Relaxed point defects in Cu2BeSnSe4 (I-4)

Each is one defect in a periodic cell, named by the atoms that it adds and removes. Nearby atoms may have rearranged, and its site needn't be the most stable one. Unless it was free, the lattice is the bulk crystal's, which may come from another functional.

One interstitial Pd atom (Be6Cu12PdSe24Sn6, charge +2), loosely relaxed in r2SCAN:
49
Lattice="2.7966 -8.3898 -5.5078 2.7966 8.3898 -5.5078 8.3898 -2.7966 5.5078" pbc="T T T"
Cu 5.671 -2.764 -8.257
Sn 8.335 -0.015 -8.271
Se 6.873 -4.214 -6.764
Se 4.363 -1.431 -6.766
Se 9.923 -1.382 -6.787
Se 6.821 1.401 -6.763
Se 4.343 4.184 -6.788
Be 5.579 -5.6 -5.566
Cu 8.314 -2.697 -5.595
Cu 2.889 2.736 -5.565
Cu 2.841 -2.809 -5.507
Be 5.578 0.003 -5.546
Cu 8.337 2.762 -5.494
Se 6.945 -6.861 -4.274
Se 4.202 -4.358 -4.278
Se 6.976 -1.241 -4.29
Se 12.599 -1.243 -4.295
Se 4.192 1.214 -4.268
Se 9.778 1.258 -4.289
Se 6.975 4.341 -4.296
Se 4.174 6.861 -4.32
Se 9.59 -4.082 -4.154
Cu 8.524 -0.156 -2.858
Cu 2.801 -5.594 -2.781
Sn 5.586 -2.801 -2.779
Sn 5.577 2.805 -2.816
Sn 11.248 -2.744 -2.713
Cu 2.78 0.021 -2.749
Cu 8.325 5.555 -2.748
Cu 8.346 -5.519 -2.625
Se 7.175 1.258 -1.453
Se 4.03 -1.401 -1.263
Se 1.506 1.4 -1.275
Se 9.631 4.178 -1.273
Se 9.66 -6.963 -1.209
Se 7.061 -4.204 -1.178
Se 9.65 -1.404 -1.199
Be 8.691 2.507 -0.24
Be 8.382 -8.381 -0.021
Be 2.781 -2.801 -0.028
Be 8.408 -2.824 0.011
Cu 5.556 -0.109 0.035
Pd 6.84 1.935 0.918
Se 9.826 -4.067 1.231
Se 9.966 1.481 1.243
Se 6.975 -1.607 1.268
Sn 8.407 -5.587 2.715
Sn 8.376 0.041 2.7
Cu 8.373 -2.792 5.467

One interstitial Pd atom (Be6Cu12PdSe24Sn6, charge +4), loosely relaxed in r2SCAN:
49
Lattice="2.7966 -8.3898 -5.5078 2.7966 8.3898 -5.5078 8.3898 -2.7966 5.5078" pbc="T T T"
Sn 8.095 0.019 -8.299
Cu 5.549 -2.827 -8.235
Se 6.838 -4.195 -6.773
Se 4.332 -1.406 -6.76
Se 6.826 1.47 -6.678
Se 4.339 4.177 -6.74
Se 9.935 -1.483 -6.597
Be 5.524 -5.57 -5.604
Cu 8.342 -2.859 -5.476
Cu 2.836 -2.794 -5.497
Cu 13.967 -2.776 -5.496
Be 5.555 0.004 -5.514
Be 11.211 -0.006 -5.481
Cu 2.814 2.794 -5.514
Se 7.04 -6.731 -4.351
Se 4.174 -4.35 -4.258
Se 9.783 -4.336 -4.266
Se 6.991 -1.247 -4.287
Se 9.781 1.264 -4.263
Se 4.065 6.777 -4.309
Se 12.631 -1.241 -4.241
Se 4.153 1.244 -4.247
Se 7.006 4.356 -4.24
Cu 8.395 -5.58 -2.757
Sn 5.594 -2.791 -2.782
Sn 11.202 -2.78 -2.773
Cu 8.406 -0.026 -2.794
Sn 5.582 2.79 -2.787
Cu 2.806 -5.567 -2.734
Cu 2.794 -0.016 -2.739
Cu 8.455 5.547 -2.675
Se 7.116 -4.226 -1.268
Se 9.658 -1.379 -1.263
Se 1.526 1.35 -1.251
Se 7.19 1.398 -1.31
Se 9.657 -6.966 -1.228
Se 4.073 -1.38 -1.245
Se 9.687 4.179 -1.232
Be 8.47 -2.875 -0.118
Cu 5.683 0.071 -0.109
Be 2.815 -2.792 -0.022
Be 8.395 2.789 -0.016
Cu 5.619 -5.552 0.052
Se 9.826 -4.055 1.234
Se 7.047 -1.572 1.222
Se 9.802 1.528 1.233
Pd 4.898 -0.483 2.243
Sn 8.431 -5.607 2.732
Sn 8.425 0.022 2.763

One interstitial Pd atom (Be6Cu12PdSe24Sn6), loosely relaxed in r2SCAN:
49
Lattice="2.7966 -8.3898 -5.5078 2.7966 8.3898 -5.5078 8.3898 -2.7966 5.5078" pbc="T T T"
Cu 5.503 -2.788 -8.314
Se 6.778 -4.214 -6.795
Se 9.887 -1.409 -6.769
Se 4.369 4.216 -6.779
Se 4.43 -1.351 -6.654
Se 6.854 1.431 -6.737
Cu 8.202 -2.699 -5.666
Cu 3.008 2.61 -5.682
Be 5.572 -5.613 -5.499
Be 5.581 5.61 -5.484
Be 11.08 -0.079 -5.396
Be 5.675 0.056 -5.413
Se 9.665 -4.261 -4.445
Se 6.987 -6.849 -4.269
Se 4.178 -4.347 -4.273
Se 6.989 4.35 -4.266
Se 4.167 6.862 -4.262
Se 7.001 -1.258 -4.205
Se 12.552 -1.297 -4.234
Se 4.228 1.224 -4.203
Se 9.732 1.257 -4.223
Pd 11.162 -5.71 -2.883
Sn 5.567 -8.363 -2.76
Cu 2.787 -5.606 -2.781
Cu 8.437 -5.599 -2.783
Sn 11.163 -2.881 -2.742
Sn 5.564 -2.811 -2.741
Cu 2.767 -0.024 -2.742
Cu 8.398 -0.017 -2.714
Sn 5.608 2.814 -2.73
Se 7.148 -4.195 -1.257
Se 9.617 4.215 -1.257
Se 4.041 -1.399 -1.229
Se 9.658 -1.435 -1.245
Se 1.525 1.383 -1.241
Se 7.135 1.377 -1.242
Se 9.517 -7.065 -1.133
Cu 11.188 -5.615 -0.104
Cu 5.609 -5.57 -0.011
Be 8.382 -2.789 0.023
Cu 5.584 -0.003 -0.01
Be 8.4 2.781 0.009
Cu 11.163 5.59 -0.021
Se 9.928 1.428 1.026
Se 9.791 -4.064 1.229
Se 6.979 -1.526 1.245
Cu 5.588 -2.778 2.742
Sn 8.373 -5.574 2.757
Sn 8.392 0.023 2.764

One interstitial Pd atom (Be6Cu12PdSe24Sn6, charge +1, atomic moments summing to 0.9 μB), loosely relaxed in r2SCAN:
49
Lattice="2.7966 -8.3898 -5.5078 2.7966 8.3898 -5.5078 8.3898 -2.7966 5.5078" pbc="T T T"
Cu 5.663 -2.758 -8.263
Sn 8.342 -0.016 -8.259
Se 6.866 -4.221 -6.773
Se 4.364 -1.428 -6.757
Se 9.929 -1.385 -6.779
Se 6.819 1.393 -6.759
Se 4.351 4.188 -6.784
Be 5.575 -5.596 -5.554
Cu 8.31 -2.714 -5.614
Cu 2.884 2.747 -5.563
Cu 2.839 -2.812 -5.506
Be 5.578 -0.001 -5.524
Be 11.183 -0.002 -5.509
Cu 8.337 2.76 -5.5
Se 6.942 -6.855 -4.264
Se 4.208 -4.353 -4.269
Se 6.966 -1.26 -4.299
Se 12.592 -1.253 -4.28
Se 4.192 1.224 -4.273
Se 9.786 1.257 -4.294
Se 6.972 4.343 -4.29
Se 4.18 6.869 -4.317
Se 9.629 -4.081 -4.167
Cu 8.542 -0.191 -2.887
Cu 2.804 -5.597 -2.781
Sn 5.585 -2.795 -2.77
Cu 2.766 0.026 -2.76
Sn 5.583 2.797 -2.807
Cu 8.34 5.564 -2.752
Sn 11.239 -2.753 -2.701
Cu 8.346 -5.519 -2.635
Se 7.194 1.25 -1.475
Se 4.018 -1.401 -1.272
Se 1.504 1.418 -1.285
Se 9.642 4.182 -1.277
Se 9.645 -6.966 -1.197
Se 7.065 -4.19 -1.18
Se 9.658 -1.408 -1.196
Be 8.666 2.534 -0.235
Be 2.78 -2.795 -0.016
Be 8.403 -2.818 0.015
Cu 5.543 -0.116 0.029
Pd 6.849 1.905 0.916
Se 9.816 -4.066 1.226
Se 9.954 1.493 1.235
Se 6.982 -1.605 1.264
Sn 8.41 -5.596 2.72
Sn 8.355 0.066 2.693
Cu 8.376 -2.782 5.463

One interstitial Pd atom (Be6Cu12PdSe24Sn6, charge +3, atomic moments summing to 0.9 μB), loosely relaxed in r2SCAN:
49
Lattice="2.7966 -8.3898 -5.5078 2.7966 8.3898 -5.5078 8.3898 -2.7966 5.5078" pbc="T T T"
Cu 5.598 -2.781 -8.261
Sn 8.323 -0.017 -8.231
Se 9.922 -1.387 -6.755
Se 4.313 4.176 -6.769
Se 6.846 -4.179 -6.745
Se 4.372 -1.406 -6.732
Se 6.825 1.435 -6.731
Be 5.565 -5.579 -5.572
Cu 2.833 -2.772 -5.485
Cu 8.33 -2.725 -5.545
Be 5.589 0.029 -5.515
Cu 2.839 2.771 -5.51
Cu 8.328 2.805 -5.461
Be 5.537 5.579 -5.518
Se 6.924 -6.862 -4.277
Se 4.18 -4.351 -4.269
Se 9.756 -4.185 -4.279
Se 6.985 -1.237 -4.258
Se 12.584 -1.219 -4.269
Se 9.755 1.276 -4.273
Se 6.952 4.37 -4.263
Se 4.138 6.874 -4.286
Se 4.174 1.24 -4.248
Cu 2.793 -5.587 -2.753
Sn 5.582 -2.799 -2.778
Cu 8.504 -0.114 -2.821
Sn 5.559 2.826 -2.791
Cu 8.344 5.607 -2.757
Sn 11.24 -2.756 -2.714
Cu 2.788 0.007 -2.749
Cu 8.323 -5.547 -2.613
Se 7.184 1.335 -1.416
Se 4 -1.424 -1.253
Se 1.518 1.397 -1.274
Se 9.667 4.256 -1.284
Se 9.665 -6.942 -1.185
Se 7.061 -4.199 -1.185
Se 9.66 -1.396 -1.207
Be 8.53 2.776 -0.134
Cu 11.18 -11.133 0
Be 8.365 -8.362 -0.005
Be 8.414 -2.82 -0.025
Cu 5.503 -0.182 0.059
Pd 6.769 1.754 1.017
Se 9.806 -4.049 1.239
Se 9.879 1.542 1.21
Se 6.994 -1.607 1.258
Sn 8.391 -5.588 2.731
Sn 8.384 0.042 2.716
